Relaxed point defects in CaEu2Zn (P4/mmm)

Each is one defect in a periodic cell, named by the atoms that it adds and removes. Nearby atoms may have rearranged, and its site needn't be the most stable one. Unless it was free, the lattice is the bulk crystal's, which may come from another functional.

One interstitial H atom (Ca8Eu16HZn8), relaxed in r2SCAN with the lattice free:
33
Lattice="0 -7.6352 0 -7.4989 11.4528 9.6257 0 0 -19.2515" pbc="T T T"
Eu -1.886 -1.915 -16.236
Eu -1.886 1.918 -16.236
Zn -0.004 -3.816 -14.431
Zn -0.035 0.002 -14.437
Eu -1.912 -1.916 -12.672
Eu -1.912 1.92 -12.672
Ca -0.028 -3.816 -9.61
Ca -3.741 0.002 -9.638
Ca -7.498 3.819 -9.624
Ca -3.772 3.819 -9.624
Eu -1.885 -1.899 -6.61
Eu -5.635 1.912 -6.586
Eu -1.885 1.903 -6.61
Eu -5.635 5.727 -6.586
Zn -0.01 -3.816 -4.843
Zn -3.767 0.002 -4.805
Zn -0.01 0.002 -4.823
Zn -3.736 3.819 -4.811
Eu -1.859 -1.898 -3.046
Eu -1.859 1.901 -3.046
Eu -5.635 1.966 -2.958
Eu -5.635 5.673 -2.958
H -5.635 3.819 -1.486
Ca -7.418 3.819 -0.106
Ca -3.852 3.819 -0.106
Ca -0.031 -3.816 -0.012
Ca -3.743 0.002 0.016
Eu -5.635 1.917 3.02
Eu -5.635 5.722 3.02
Zn -3.761 0.002 4.783
Zn -3.761 3.819 4.803
Eu -5.635 1.906 6.586
Eu -5.635 5.732 6.586

One Ca vacancy (Ca11Eu24Zn12), relaxed in r2SCAN:
47
Lattice="3.746 -3.8182 9.635 -14.9841 -3.8182 -9.635 41.2063 0 19.27" pbc="T T T"
Zn -7.495 -3.81 -4.846
Eu -5.583 -1.914 -3.036
Ca -3.759 -3.817 0.002
Ca 3.75 -3.82 0.001
Ca -0.011 -3.62 -0.005
Eu -1.882 -5.711 3.006
Eu 1.878 -5.726 2.979
Eu 5.586 -1.89 2.998
Eu 1.861 -1.895 3.055
Zn 0.011 -3.829 4.801
Zn 3.748 -3.827 4.75
Zn 7.48 -3.812 4.795
Zn 11.233 -3.806 4.844
Zn 14.986 -3.81 4.863
Eu 1.875 -5.741 6.539
Eu 5.616 -1.904 6.548
Eu 5.608 -5.727 6.552
Eu 9.325 -5.706 6.637
Eu 9.329 -1.903 6.599
Eu 13.101 -1.882 6.622
Eu 16.861 -1.891 6.633
Ca 7.201 -3.805 9.63
Ca 11.115 -3.805 9.64
Ca 14.984 -3.819 9.635
Ca 18.853 -3.832 9.63
Ca 22.767 -3.832 9.64
Eu 16.867 -5.754 12.649
Eu 13.108 -5.745 12.638
Eu 20.644 -1.931 12.633
Eu 20.639 -5.734 12.671
Eu 24.352 -5.732 12.722
Eu 24.361 -1.909 12.718
Eu 28.093 -1.896 12.731
Zn 14.982 -3.826 14.408
Zn 18.735 -3.83 14.426
Zn 22.489 -3.825 14.476
Zn 26.22 -3.811 14.52
Zn 29.958 -3.808 14.469
Eu 28.108 -5.742 16.215
Eu 24.384 -5.747 16.272
Eu 28.091 -1.91 16.291
Eu 31.85 -1.926 16.264
Ca 29.979 -4.017 19.275
Ca 26.219 -3.816 19.269
Ca 33.726 -3.819 19.268
Eu 35.55 -5.722 22.306
Zn 37.463 -3.826 24.116

One Eu vacancy (Ca12Eu23Zn12, net moment 8.3 μB), relaxed in r2SCAN:
47
Lattice="3.746 -3.8182 9.635 -14.9841 -3.8182 -9.635 41.2063 0 19.27" pbc="T T T"
Zn -7.541 -3.794 -4.841
Eu -5.607 -1.905 -3.051
Ca -3.776 -3.82 0.022
Ca -0.009 -3.796 0.026
Ca 3.742 -3.811 0.034
Eu -1.911 -5.733 3.029
Eu 1.867 -5.736 3.018
Eu 5.652 -1.939 3.011
Eu 1.868 -1.764 3.047
Zn 0.024 -3.793 4.78
Zn 3.713 -3.796 4.773
Zn 7.557 -3.843 4.794
Zn 11.097 -3.708 4.936
Zn 15.118 -3.715 4.924
Eu 1.868 -5.73 6.588
Eu 5.607 -5.726 6.585
Eu 9.331 -5.732 6.642
Eu 5.653 -1.962 6.589
Eu 13.111 -1.877 6.632
Eu 9.321 -1.85 6.622
Ca 3.755 -3.821 9.588
Ca 7.491 -3.834 9.595
Ca 11.229 -3.822 9.6
Ca 14.975 -3.828 9.608
Ca 18.735 -3.835 9.669
Ca 22.504 -3.818 9.658
Eu 13.086 -5.699 12.647
Eu 16.847 -5.888 12.676
Eu 20.629 -5.702 12.666
Eu 20.65 -1.911 12.672
Eu 24.487 -1.9 12.669
Zn 15.008 -3.852 14.42
Zn 18.699 -3.849 14.417
Zn 22.54 -3.794 14.43
Zn 26.084 -3.922 14.562
Zn 30.096 -3.914 14.55
Eu 28.091 -1.902 15.944
Eu 24.31 -5.784 16.262
Eu 28.092 -5.76 16.255
Eu 20.641 -5.669 16.257
Eu 31.877 -1.904 16.274
Ca 29.946 -3.785 19.146
Ca 26.247 -3.818 19.241
Ca 33.695 -3.815 19.238
Eu 35.475 -5.73 22.311
Eu 39.307 -1.937 22.302
Zn 37.409 -3.84 24.066

One Zn vacancy (Ca12Eu24Zn11, net moment 0.1 μB), relaxed in r2SCAN:
47
Lattice="3.746 -3.8182 9.635 -14.9841 -3.8182 -9.635 41.2063 0 19.27" pbc="T T T"
Zn -7.512 -3.815 -4.815
Eu -9.373 -5.727 -3.034
Eu -5.622 -1.901 -3.039
Ca -3.751 -3.818 -0.009
Ca 0.004 -3.802 -0.004
Ca 3.756 -3.823 -0.001
Eu -1.876 -5.728 3.025
Eu 1.878 -5.73 3.031
Eu 1.888 -1.925 3.016
Eu 5.616 -1.913 3.036
Zn 0 -3.825 4.809
Zn 3.743 -3.817 4.819
Zn 7.495 -3.819 4.816
Zn 11.239 -3.811 4.826
Zn 14.982 -3.822 4.823
Eu 1.874 -5.723 6.595
Eu 5.622 -5.723 6.599
Eu 9.35 -5.712 6.619
Eu 9.36 -1.907 6.604
Eu 13.114 -1.909 6.61
Eu 16.86 -1.91 6.607
Ca 3.75 -3.82 9.612
Ca 7.482 -3.813 9.636
Ca 11.234 -3.834 9.639
Ca 14.99 -3.818 9.644
Ca 18.734 -3.821 9.639
Ca 22.48 -3.803 9.632
Eu 13.11 -5.732 12.675
Eu 16.86 -5.735 12.674
Eu 20.608 -5.732 12.664
Eu 20.611 -1.909 12.669
Eu 24.342 -1.902 12.664
Eu 28.104 -1.9 12.662
Zn 18.75 -3.822 14.45
Zn 29.983 -3.814 14.449
Zn 14.984 -3.818 14.452
Zn 22.461 -3.822 14.456
Eu 24.34 -5.737 16.243
Eu 28.102 -5.734 16.241
Eu 31.837 -1.904 16.241
Eu 28.107 -1.898 16.257
Ca 26.218 -3.817 19.293
Ca 29.964 -3.833 19.273
Ca 33.71 -3.815 19.266
Eu 35.584 -5.726 22.298
Eu 39.321 -1.92 22.283
Zn 37.463 -3.815 24.082
